Relaxed point defects in GaAlAs2 (P-4m2)

Each is one defect in a periodic cell, named by the atoms that it adds and removes. Nearby atoms may have rearranged, and its site needn't be the most stable one. Unless it was free, the lattice is the bulk crystal's, which may come from another functional.

One Al vacancy (Al15As32Ga16, net moment 1.3 μB), relaxed in r2SCAN+rVV10:
63
Lattice="-8.0026 -8.0026 0 8.0026 -8.0026 0 0 24.0077 11.3028" pbc="T T T"
Ga -0.004 -8.009 0.005
Ga 4.005 -8.009 0.005
Ga -0.004 -3.995 0.005
Ga 4.005 -3.995 0.005
Ga 0.019 -12.058 0.06
Ga -4.02 -7.948 0.06
Ga -4.02 -4.056 0.06
Ga 0.019 0.055 0.06
As 0.005 -10.01 1.42
As -0.016 -6.002 1.415
As 4.017 -6.002 1.415
As -4.006 -2.007 1.42
As 0.005 -1.994 1.42
As 3.997 -1.994 1.42
As -4.163 -6.002 1.539
As 0.162 2.001 1.539
Al -2.062 -6.002 2.81
Al 2.001 -6.002 2.828
Al -6.002 -2.062 2.847
Al -2.001 -2.001 2.828
Al 6.002 -2.001 2.828
Al 2.001 -1.939 2.847
Al -1.939 2.001 2.81
As 2.001 0.163 4.116
As 2.001 3.838 4.116
As -2.007 -4.006 4.237
As 2.001 -3.986 4.24
As -6.002 -0.015 4.24
As -1.994 0.004 4.237
As 5.995 0.004 4.237
As -1.994 3.997 4.237
Ga 0.055 0.019 5.596
Ga 3.946 0.019 5.596
Ga 0.055 3.983 5.596
Ga 3.946 3.983 5.596
Ga -3.995 -0.004 5.651
Ga -3.995 4.005 5.651
Ga 7.996 4.005 5.651
Ga -0.006 7.999 5.651
As 0.001 2.001 7.055
As -4.008 6.017 7.056
As 0.007 5.986 7.056
As 3.994 5.986 7.056
As -4.002 10.003 7.055
As 0.001 10.003 7.067
As 4 10.003 7.067
As 0.007 14.02 7.056
Al -2.001 6.002 8.48
Al 2.001 6.006 8.48
Al -6.002 10.003 8.469
Al -2.005 10.003 8.479
Al 2.001 10.003 8.489
Al 6.006 10.003 8.479
Al -2.001 14.004 8.48
Al 2.001 14.001 8.48
As -1.985 8.01 9.903
As 2.001 8.003 9.903
As -6.002 12.003 9.892
As -1.985 11.997 9.903
As 2.001 12.003 9.903
As 5.986 11.997 9.903
As -2.016 16.012 9.903
As 2.001 16.006 9.892
